Relaxed structures: CsCuC2

In CsCuC2, every C atom was replaced by Si or Ge. Each began in the structure of CsCuC2, and the atoms and the lattice relaxed within its symmetry.

CsCuC2 (P42/mmc), relaxed in HSE06 (our DFT code):
{"group": "P4_2/mmc", "cell": {"a": 4.955, "c": 9.375}, "sites": [["C", "4k", 0.1253, 0.5, 0.5], ["Cs", "2e", 0, 0, 0.25], ["Cu", "2b", 0.5, 0.5, 0]]}

CsCuC2 (P42/mmc), relaxed in LDA (Quantum ESPRESSO):
{"group": "P4_2/mmc", "cell": {"a": 4.851, "c": 8.637}, "sites": [["C", "4k", 0.1285, 0.5, 0.5], ["Cs", "2e", 0, 0, 0.25], ["Cu", "2b", 0.5, 0.5, 0]]}

CsCuSi2 (P42/mmc), unstable to distortion according to a learned potential, relaxed in PBEsol (our DFT code):
{"group": "P4_2/mmc", "cell": {"a": 6.437, "c": 8.747}, "sites": [["Cs", "2e", 0, 0, 0.25], ["Cu", "2b", 0.5, 0.5, 0], ["Si", "4k", 0.1616, 0.5, 0.5]]}

CsCuSi2 (P42/mmc), unstable to distortion according to a learned potential, relaxed in r2SCAN (our DFT code):
{"group": "P4_2/mmc", "cell": {"a": 6.447, "c": 9.174}, "sites": [["Cs", "2e", 0, 0, 0.25], ["Cu", "2b", 0.5, 0.5, 0], ["Si", "4k", 0.1608, 0.5, 0.5]]}

CsCuGe2 (P42/mmc), unstable to distortion according to a learned potential, relaxed in HSE06 (our DFT code):
{"group": "P4_2/mmc", "cell": {"a": 6.664, "c": 9.517}, "sites": [["Cs", "2e", 0, 0, 0.25], ["Cu", "2b", 0.5, 0.5, 0], ["Ge", "4k", 0.1611, 0.5, 0.5]]}

CsCuGe2 (P42/mmc), unstable to distortion according to a learned potential, relaxed in PBEsol (our DFT code) (doubtful: it relaxed to a cell whose proportions differ from the given one's by over 8%):
{"group": "P4_2/mmc", "cell": {"a": 6.588, "c": 8.672}, "sites": [["Cs", "2e", 0, 0, 0.25], ["Cu", "2b", 0.5, 0.5, 0], ["Ge", "4k", 0.1637, 0.5, 0.5]]}

CsCuGe2 (P42/mmc), unstable to distortion according to a learned potential, relaxed in r2SCAN (our DFT code):
{"group": "P4_2/mmc", "cell": {"a": 6.597, "c": 9.053}, "sites": [["Cs", "2e", 0, 0, 0.25], ["Cu", "2b", 0.5, 0.5, 0], ["Ge", "4k", 0.1627, 0.5, 0.5]]}
